Relaxed crystal structures

KZnScSe3 (Cmcm), relaxed in r2SCAN+rVV10:
{"group": "Cmcm", "cell": {"a": 3.954, "b": 14.447, "c": 10.43}, "sites": [["K", "4c", 0, 0.2518, 0.25], ["Sc", "4a", 0, 0, 0], ["Zn", "4c", 0, 0.537, 0.25], ["Se", "4c", 0, 0.9338, 0.25], ["Se", "8f", 0, 0.3755, 0.5533]]}

NaZnScSe3 (Pnma), relaxed in r2SCAN+rVV10:
{"group": "Pnma", "cell": {"a": 10.434, "b": 3.888, "c": 13.405}, "sites": [["Na", "4c", 0.7709, 0.25, -0.0063], ["Sc", "4c", 0.0129, 0.25, 0.7462], ["Zn", "4c", 0.2384, 0.25, 0.2199], ["Se", "4c", 0.0466, 0.25, 0.1199], ["Se", "4c", 0.4249, 0.25, 0.1146], ["Se", "4c", 0.2625, 0.25, 0.8322]]}

RbCdScSe3 (Cmcm), relaxed in r2SCAN+rVV10:
{"group": "Cmcm", "cell": {"a": 4.083, "b": 15.16, "c": 10.728}, "sites": [["Rb", "4c", 0, 0.254, 0.25], ["Sc", "4a", 0, 0, 0], ["Cd", "4c", 0, 0.5434, 0.25], ["Se", "4c", 0, 0.9351, 0.25], ["Se", "8f", 0, 0.3789, 0.5372]]}

RbCdScSe3 (Cmcm), relaxed in PBEsol:
{"group": "Cmcm", "cell": {"a": 4.05, "b": 15.272, "c": 10.607}, "sites": [["Rb", "4c", 0, 0.2521, 0.25], ["Sc", "4a", 0, 0, 0], ["Cd", "4c", 0, 0.5407, 0.25], ["Se", "4c", 0, 0.933, 0.25], ["Se", "8f", 0, 0.3805, 0.537]]}

KZnScSe3 (P21/m), relaxed in r2SCAN+rVV10:
{"group": "P2_1/m", "cell": {"a": 8.696, "b": 3.958, "c": 10.626, "beta": 122.1}, "sites": [["K", "2e", 0.4707, 0.25, 0.7588], ["Sc", "2e", 0.034, 0.25, 0.8657], ["Zn", "2e", 0.0243, 0.75, 0.6085], ["Se", "2e", 0.8087, 0.75, 0.8422], ["Se", "2e", 0.2529, 0.75, 0.8678], ["Se", "2e", 0.824, 0.25, 0.541]]}

CsHgScSe3 (Cmcm), relaxed in r2SCAN:
{"group": "Cmcm", "cell": {"a": 4.113, "b": 16.185, "c": 10.809}, "sites": [["Cs", "4c", 0, 0.2557, 0.25], ["Sc", "4a", 0, 0, 0], ["Hg", "4c", 0, 0.5513, 0.25], ["Se", "4c", 0, 0.9428, 0.25], ["Se", "8f", 0, 0.3861, 0.5315]]}

CsHgScSe3 (P21/m), relaxed in r2SCAN+rVV10:
{"group": "P2_1/m", "cell": {"a": 9.069, "b": 4.101, "c": 10.945, "beta": 118.47}, "sites": [["Cs", "2e", 0.4734, 0.25, 0.7385], ["Sc", "2e", 0.0402, 0.25, 0.8723], ["Hg", "2e", 0.0395, 0.75, 0.6183], ["Se", "2e", 0.8343, 0.75, 0.8569], ["Se", "2e", 0.2535, 0.75, 0.8793], ["Se", "2e", 0.8229, 0.25, 0.5658]]}

CsHgScSe3 (Pnma), relaxed in r2SCAN+rVV10:
{"group": "Pnma", "cell": {"a": 15.91, "b": 4.1, "c": 10.949}, "sites": [["Cs", "4c", 0.2367, 0.25, 0.4501], ["Sc", "4c", 0.0202, 0.25, 0.1435], ["Hg", "4c", 0.0207, 0.75, 0.3975], ["Se", "4c", 0.9174, 0.75, 0.078], ["Se", "4c", 0.128, 0.75, 0.2205], ["Se", "4c", 0.9123, 0.25, 0.3637]]}
